Relaxed point defects in Sr2ZrGeO6 (Ima2)

Each is one defect in a periodic cell, named by the atoms that it adds and removes. Nearby atoms may have rearranged, and its site needn't be the most stable one. Unless it was free, the lattice is the bulk crystal's, which may come from another functional.

One interstitial Cu atom (CuGe10O60Sr20Zr10, charge +3), loosely relaxed in r2SCAN:
101
Lattice="7.8201 2.907 -8.6303 7.8201 -2.907 8.6303 7.8201 -8.7211 -2.8768" pbc="T T T"
Zr 15.681 -5.789 -11.33
O 13.533 -3.043 -8.469
Sr 13.626 -5.85 -8.391
Sr 9.92 0.111 -8.376
Ge 11.745 -2.995 -8.272
O 15.757 -4.648 -7.356
O 11.778 -7.171 -7.039
O 11.663 -4.359 -6.994
O 11.926 -1.483 -7.023
O 8.001 1.759 -6.769
O 17.875 -5.946 -5.814
O 9.805 -5.912 -5.683
O 9.913 -0.18 -5.732
Ge 11.738 -5.901 -5.586
O 13.629 -5.77 -5.627
Zr 15.719 -5.843 -5.636
Sr 13.614 -3.112 -5.556
Zr 7.828 0.006 -5.6
Sr 9.819 -3.091 -5.524
Ge 11.664 -0.444 -5.511
O 15.809 -4.094 -4.502
O 7.784 -1.762 -4.5
O 11.765 -7.299 -4.293
O 11.711 1.013 -4.285
O 11.672 -4.533 -4.218
O 11.709 -1.743 -4.247
O 19.657 -7.329 -4.082
O 7.59 -4.654 -3.978
O 15.825 -6.963 -3.913
O 7.866 1.131 -3.876
O 9.865 -8.619 -2.949
O 13.595 -3.078 -2.871
O 5.678 -2.794 -2.864
Zr 15.674 -8.691 -2.756
Ge 11.731 -8.604 -2.763
O 13.628 -8.57 -2.826
Sr 13.573 -5.768 -2.807
O 9.834 -3.102 -2.818
Zr 15.702 -2.939 -2.774
Sr 5.715 0 -2.776
Sr 9.926 -5.831 -2.718
Ge 11.711 -3.053 -2.732
Zr 7.769 -2.903 -2.742
Sr 9.938 -0.083 -2.617
Sr 17.708 -5.793 -2.537
Ge 19.544 -8.638 -2.409
Sr 13.599 -0.462 -2.308
O 7.801 -6.955 -1.606
O 15.769 -4.615 -1.598
O 7.873 -1.191 -1.594
O 11.693 -7.173 -1.508
O 11.747 -4.4 -1.382
O 11.693 -1.715 -1.449
O 3.936 -1.388 -1.355
O 3.952 -4.233 -1.256
O 19.447 -7.233 -1.213
O 15.772 -7.451 -1.074
O 7.581 -4.086 -1.053
O 15.545 -1.709 -1.062
Sr 13.523 -8.125 -0.186
O 9.848 -5.582 -0.001
O 13.601 -5.636 -0.008
Sr 10.073 -8.692 0.146
Zr 7.84 -5.808 0.136
Ge 11.705 -5.583 0.123
Sr 9.901 -2.829 0.058
O 9.978 -0.051 0.056
Sr 17.686 -8.71 0.231
Zr 15.673 -5.703 0.17
Sr 13.529 -2.894 0.192
Sr 5.701 -2.762 0.229
O 17.776 -5.68 0.25
O 13.505 -0.104 0.254
O 15.242 -9.885 1.212
O 11.722 -6.948 1.332
O 15.602 -3.997 1.257
O 7.816 -1.719 1.293
O 3.913 -1.21 1.403
O 11.679 -4.156 1.47
O 11.636 -1.354 1.674
O 15.544 -7.036 1.796
O 7.781 -4.661 1.89
O 13.322 -8.901 2.591
O 13.583 -2.757 2.927
Sr 10.028 -5.829 2.998
Sr 13.489 -5.732 3.038
Zr 7.9 -2.983 2.972
O 5.678 -2.906 3.043
Ge 11.735 -2.841 3.011
Zr 15.597 -8.746 3.06
O 9.872 -2.728 3.079
Ge 11.707 -8.828 3.433
O 15.436 -10.462 4.136
O 11.74 -4.198 4.273
Cu 5.64 -1.559 4.266
O 11.846 -7.371 4.423
O 7.809 -4.057 4.741
O 9.988 -5.761 5.789
Sr 9.953 -2.943 5.888
Sr 13.57 -8.609 6.155
Ge 11.749 -5.759 6.162

One interstitial Cu atom (CuGe10O60Sr20Zr10, charge +1), loosely relaxed in r2SCAN:
101
Lattice="7.8201 2.907 -8.6303 7.8201 -2.907 8.6303 7.8201 -8.7211 -2.8768" pbc="T T T"
Zr 15.618 -5.846 -11.373
O 11.687 -1.441 -9.883
Sr 13.586 -5.511 -8.563
O 13.59 -2.777 -8.566
Ge 11.73 -2.685 -8.407
Sr 9.84 0 -8.376
O 15.693 -4.63 -7.313
O 11.717 -4.099 -7.229
O 11.793 -1.324 -7.072
O 7.866 1.715 -6.778
O 13.513 -5.874 -5.895
O 9.836 -0.127 -5.662
Zr 15.57 -5.917 -5.626
O 17.688 -5.948 -5.574
Sr 9.967 -2.94 -5.592
Sr 13.554 -2.918 -5.618
Zr 7.744 -0.026 -5.621
Ge 11.725 -0.027 -5.578
Ge 11.753 -5.881 -5.409
O 9.933 -5.694 -5.422
O 15.568 -4.165 -4.451
O 7.597 -1.763 -4.49
O 19.695 -7.368 -4.304
O 11.929 -4.404 -4.282
O 11.772 -1.459 -4.273
O 11.824 -7.297 -4.22
O 11.642 1.342 -4.205
O 7.643 -4.652 -3.97
O 15.409 -7.031 -3.921
O 7.862 1.086 -3.883
O 9.895 -2.912 -2.995
O 17.704 -8.577 -2.946
Zr 15.67 -8.748 -2.75
Ge 19.54 -8.575 -2.821
Zr 7.819 -2.924 -2.756
Zr 15.642 -2.927 -2.751
O 13.583 -2.75 -2.79
Sr 13.557 -0.063 -2.79
Sr 9.93 -0.047 -2.761
O 9.903 -8.657 -2.745
Sr 9.931 -5.803 -2.67
Sr 13.517 -5.849 -2.651
Sr 17.72 -5.788 -2.735
Ge 11.735 -2.864 -2.716
Sr 5.79 -0.023 -2.661
O 5.736 -3.052 -2.529
O 7.686 -7.023 -1.589
O 15.509 -4.649 -1.594
O 7.825 -1.195 -1.625
O 19.561 -7.236 -1.505
O 11.735 -4.267 -1.514
O 11.634 -1.497 -1.365
O 11.738 -7.342 -1.324
O 15.697 -7.538 -1.073
O 8.014 -4.104 -1.061
O 3.818 -1.537 -1.11
O 15.719 -1.772 -1.026
O 9.925 -5.954 0.007
Sr 13.495 -2.914 0.023
Sr 13.599 -8.839 0.135
O 13.559 -6.092 0.071
Zr 7.862 -5.805 0.108
Zr 15.592 -5.795 0.123
O 17.684 -5.646 0.083
Sr 9.986 -3.002 0.114
O 13.541 -0.163 0.082
Sr 9.87 -8.851 0.187
Sr 17.691 -8.341 0.187
Ge 11.737 -6.121 0.226
Sr 5.8 -2.896 0.199
O 5.721 -0.142 0.189
Ge 3.897 -0.11 0.287
O 15.848 -9.906 1.241
O 11.8 -4.553 1.235
O 7.904 -1.783 1.245
O 15.42 -4.082 1.281
O 11.642 -7.436 1.531
O 11.531 -1.246 1.494
O 19.226 -9.923 1.61
O 3.834 -1.446 1.659
O 15.791 -7.062 1.792
O 7.895 -4.675 1.849
O 13.61 -8.87 2.767
O 10.041 -2.979 2.939
Ge 11.749 -8.851 3.028
Zr 15.711 -8.833 3.001
Sr 9.713 -6.211 2.991
Zr 7.906 -2.925 2.999
O 5.795 -2.845 3.014
Ge 11.656 -2.167 3.013
Sr 13.791 -6.304 3.084
Cu 11.829 -4.497 3.062
O 13.422 -2.519 3.059
O 15.663 -10.538 4.121
O 11.824 -7.504 4.307
O 7.933 -4.098 4.711
O 11.813 -4.395 4.875
Sr 13.499 -8.662 5.938
O 9.924 -6.002 5.864
Sr 9.919 -2.976 5.976
Ge 11.729 -5.75 6.151

One interstitial Cu atom (CuGe10O60Sr20Zr10, charge -1), loosely relaxed in r2SCAN:
101
Lattice="7.8201 2.907 -8.6303 7.8201 -2.907 8.6303 7.8201 -8.7211 -2.8768" pbc="T T T"
Zr 15.66 -5.804 -11.378
O 11.681 -1.569 -9.643
O 13.586 -3.072 -8.503
Sr 9.866 -0.02 -8.542
Sr 13.612 -5.735 -8.429
Ge 11.742 -2.822 -8.309
O 15.85 -4.62 -7.293
O 11.697 -7.16 -7.192
O 11.769 -4.307 -7.051
O 11.975 -1.505 -6.926
O 8.082 1.784 -6.76
O 13.58 -5.665 -5.737
O 9.876 -5.627 -5.671
O 9.898 -0.309 -5.746
Zr 15.706 -5.846 -5.575
Ge 11.732 -5.706 -5.611
Sr 13.621 -2.965 -5.55
Sr 9.892 -2.941 -5.57
Ge 11.732 -0.14 -5.599
Zr 7.887 0.084 -5.646
O 17.573 -6.428 -5.284
O 7.799 -1.68 -4.462
O 11.739 -7.1 -4.387
O 15.873 -4.083 -4.441
O 11.426 1.198 -4.276
O 11.726 -4.326 -4.2
O 11.832 -1.531 -4.186
O 19.811 -7.565 -4.117
O 15.289 -6.998 -3.87
O 7.613 -4.661 -3.94
O 7.741 1.175 -3.936
O 9.847 -2.956 -2.864
Zr 15.625 -8.703 -2.761
Sr 9.89 -5.858 -2.828
Sr 13.397 -5.866 -2.755
Sr 17.772 -5.836 -2.759
O 13.612 -3.099 -2.782
Ge 11.73 -2.957 -2.781
Zr 7.75 -2.914 -2.778
Zr 15.693 -2.911 -2.726
O 5.712 -2.845 -2.669
Sr 13.649 -0.262 -2.652
Sr 9.857 -0.233 -2.743
Sr 5.757 0.182 -2.666
Ge 19.552 -8.667 -2.593
O 7.887 -6.982 -1.589
O 16.003 -4.578 -1.554
O 7.815 -1.172 -1.602
O 11.601 -7.43 -1.517
O 19.467 -7.285 -1.362
O 11.582 -4.429 -1.417
O 11.743 -1.671 -1.413
O 4.085 -1.37 -1.31
O 15.71 -7.522 -1.035
O 7.729 -4.078 -1.049
O 15.439 -1.717 -1.041
O 13.588 -5.61 -0.194
O 2.081 -0.132 -0.104
O 9.891 0.007 -0.027
Sr 10.005 -8.578 0.131
Sr 13.569 -8.637 0.144
Zr 7.838 -5.792 0.14
Zr 15.636 -5.777 0.106
Ge 11.739 -5.517 0.135
Sr 5.731 -2.888 0.128
Sr 9.87 -2.837 0.064
Sr 13.503 -2.807 0.103
Sr 17.773 -8.567 0.187
O 9.883 -5.642 0.153
O 5.724 -0.091 0.233
Ge 3.881 -0.179 0.254
O 13.584 -0.152 0.346
O 17.697 -5.836 0.432
O 15.933 -9.847 1.207
O 11.88 -7.009 1.198
O 7.825 -1.748 1.228
O 15.465 -4.066 1.295
O 11.808 -4.196 1.462
O 3.79 -1.563 1.538
O 11.553 -1.395 1.533
O 15.342 -6.992 1.804
O 7.709 -4.585 1.828
O 13.714 -9.408 2.647
Sr 13.707 -5.35 2.841
O 9.913 -2.971 2.947
O 13.557 -2.714 2.882
Ge 11.768 -9.388 2.995
Zr 15.56 -8.746 2.968
Cu 11.743 -7.209 3.048
Sr 9.696 -5.439 3.04
Zr 7.776 -2.796 2.997
Ge 11.721 -2.679 2.99
O 5.73 -2.721 3.067
O 15.756 -10.456 4.182
O 11.851 -4.155 4.429
O 7.793 -4.118 4.639
O 11.533 -6.992 4.871
Ge 11.722 -5.429 5.803
Sr 9.929 -2.724 5.875
O 9.893 -5.348 6.034
Sr 13.44 -8.553 6.07
